Relaxed structures from a DFT study of gaseous ZnEt(NEtMe); name: ethyl(ethylmethylamido)zinc

They can include metastable forms and fragments. An ion may have rearranged or come apart. Learned potentials proposed many of the starting structures.

The neutral form of ZnEt(NEtMe) (5 C, 13 H, 1 N and 1 Zn atoms, singlet), relaxed in ωB97X-D3(BJ):
20
pbc="F F F"
Zn 0.517 0.761 -0.026
C 3.085 -0.562 -0.407
C 2.454 0.815 -0.145
H 4.187 -0.51 -0.462
H 2.838 -1.286 0.388
H 2.737 -1.001 -1.357
H 2.745 1.519 -0.945
H 2.858 1.242 0.789
C -1.016 -1.756 0.305
C -1.989 -0.586 0.24
N -1.299 0.675 0.084
C -2.191 1.809 0.016
H -0.328 -1.65 1.162
H -0.413 -1.821 -0.618
H -1.543 -2.716 0.422
H -2.61 -0.58 1.161
H -2.699 -0.751 -0.599
H -2.897 1.737 -0.838
H -2.807 1.912 0.934
H -1.629 2.749 -0.105

The cation of ZnEt(NEtMe) (5 C, 13 H, 1 N and 1 Zn atoms, charge +1, doublet), relaxed in ωB97X-D3(BJ):
20
pbc="F F F"
Zn 0.571 0.751 -0.091
C 3.133 -0.603 -0.277
C 2.493 0.792 -0.223
H 4.229 -0.519 -0.349
H 2.915 -1.197 0.625
H 2.796 -1.183 -1.151
H 2.745 1.381 -1.121
H 2.865 1.368 0.64
C -1.016 -1.738 0.22
C -2.025 -0.604 0.13
N -1.385 0.689 0.043
C -2.239 1.846 0.113
H -0.392 -1.652 1.125
H -0.367 -1.773 -0.673
H -1.531 -2.708 0.275
H -2.716 -0.589 0.995
H -2.676 -0.705 -0.762
H -3.202 1.663 -0.391
H -2.457 2.049 1.181
H -1.743 2.731 -0.308

The anion of ZnEt(NEtMe) (5 C, 13 H, 1 N and 1 Zn atoms, charge -1, doublet), relaxed in ωB97X-D3(BJ):
20
pbc="F F F"
Zn 0.601 1.34 0.061
C 2.8 -0.37 -1.048
C 2.348 0.32 0.247
H 3.766 -0.908 -0.954
H 2.059 -1.112 -1.397
H 2.92 0.36 -1.869
H 3.13 1.025 0.581
H 2.242 -0.432 1.054
C -0.662 -1.53 0.653
C -1.753 -0.508 0.35
N -1.249 0.82 0.136
C -2.325 1.739 -0.113
H -0.106 -1.249 1.562
H 0.065 -1.587 -0.172
H -1.094 -2.534 0.806
H -2.491 -0.524 1.192
H -2.335 -0.868 -0.536
H -2.931 1.466 -1.011
H -3.049 1.795 0.737
H -1.935 2.757 -0.279
